Relaxed structures: Immm Nb3B4(001) on P63/mmc Ru(0001)

3 cells of Nb3B4(001) on 5 of Ru(0001), with [110] along [1-100]; the film is strained by +3.9% and −2.3% in the plane and −0.1% along its normal. The learned potential PET-MAD placed the film on the substrate, for up to three pairs of terminations. DFT then relaxed up to 6 Å on each side of the interface, with the rest of the substrate held and the rest of the film rigid, and the same atoms of each slab alone.

The interface (24 B, 18 Nb and 30 Ru atoms), relaxed in r2SCAN+rVV10:
72
Lattice="0 4.6751 0 -6.7479 -2.3375 0 0 0 38.4" pbc="T T F"
Ru -6.747 -0.78 6.746
Ru -4.048 -0.78 6.746
Ru -5.397 1.557 6.746
Ru -2.698 1.557 6.746
Ru -1.349 3.895 6.746
Ru -5.398 -1.558 8.798
Ru -4.049 0.779 8.798
Ru -1.349 0.779 8.798
Ru -2.699 3.117 8.798
Ru 0 3.117 8.798
Ru -4.049 -0.78 10.95
Ru -5.399 1.557 10.95
Ru -2.7 1.557 10.95
Ru -0.001 1.557 10.95
Ru -1.35 3.895 10.95
Ru -5.384 -1.576 13.105
Ru -6.724 0.777 13.076
Ru -4.066 0.762 13.1
Ru -1.353 0.794 13.087
Ru -2.728 3.112 13.08
Ru -1.352 3.876 15.093
Ru -6.693 -0.782 15.186
Ru -2.753 1.55 15.194
Ru -4.072 -0.765 15.289
Ru -5.371 1.569 15.292
Ru -1.344 0.742 17.097
Ru -2.626 3.085 17.248
Ru -0.073 3.081 17.245
Ru -5.543 -1.561 17.617
Ru -3.898 0.792 17.648
Nb -1.358 0.98 19.541
Nb -5.839 0.934 19.564
Nb -3.625 3.253 19.563
B -5.859 -1.412 20.348
B -3.6 0.918 20.335
B -1.354 3.28 20.402
B -2.478 -0.235 21.258
B -4.732 2.095 21.277
B -0.229 2.107 21.277
Nb -4.728 -0.238 22.193
Nb -2.483 2.104 22.193
Nb -0.23 4.44 22.191
B -2.484 -0.233 23.083
B -4.73 2.099 23.086
B -0.228 2.098 23.086
B -1.356 3.271 24.048
B -5.853 -1.405 24.053
B -3.604 0.932 24.052
Nb -5.854 0.933 24.787
Nb -1.355 0.932 24.787
Nb -3.605 3.27 24.787
Nb -5.855 -1.405 26.61
Nb -3.605 0.932 26.61
Nb -1.356 3.27 26.61
B -5.855 0.932 27.343
B -1.356 0.932 27.343
B -3.606 3.269 27.343
B -4.732 -0.235 28.301
B -2.482 2.102 28.301
B -0.233 4.44 28.301
Nb -2.481 -0.236 29.197
Nb -4.73 2.102 29.197
Nb -0.232 2.102 29.197
B -4.732 -0.236 30.091
B -2.482 2.102 30.091
B -0.233 4.439 30.091
B -5.856 0.93 31.045
B -1.357 0.93 31.045
B -3.607 3.268 31.045
Nb -5.855 -1.405 31.738
Nb -3.606 0.932 31.738
Nb -1.356 3.27 31.738

The strained slab of Immm Nb3B4(001) alone (24 B and 18 Nb atoms), relaxed in r2SCAN+rVV10:
42
Lattice="0 4.6751 0 -6.7479 -2.3375 0 0 0 25.6" pbc="T T F"
Nb -5.843 0.868 6.74
Nb -1.344 0.868 6.74
Nb -3.593 3.205 6.74
B -5.843 -1.47 7.439
B -3.594 0.868 7.439
B -1.344 3.205 7.439
B -2.469 -0.301 8.355
B -4.718 2.037 8.355
B -0.22 2.037 8.355
Nb -4.718 -0.301 9.294
Nb -2.469 2.037 9.294
Nb -0.22 4.374 9.294
B -2.469 -0.301 10.183
B -4.718 2.037 10.183
B -0.22 2.037 10.183
B -5.843 -1.47 11.153
B -3.593 0.868 11.153
B -1.344 3.205 11.153
Nb -5.843 0.868 11.888
Nb -1.344 0.868 11.888
Nb -3.593 3.205 11.888
Nb -5.844 -1.47 13.711
Nb -3.594 0.868 13.711
Nb -1.345 3.205 13.711
B -5.844 0.867 14.444
B -1.345 0.867 14.444
B -3.594 3.205 14.444
B -4.721 -0.3 15.401
B -2.471 2.038 15.401
B -0.222 4.375 15.401
Nb -2.47 -0.301 16.298
Nb -4.719 2.037 16.298
Nb -0.22 2.037 16.298
B -4.721 -0.301 17.192
B -2.471 2.037 17.192
B -0.222 4.375 17.192
B -5.845 0.865 18.146
B -1.346 0.865 18.146
B -3.596 3.203 18.146
Nb -5.844 -1.47 18.839
Nb -3.594 0.867 18.839
Nb -1.345 3.205 18.839
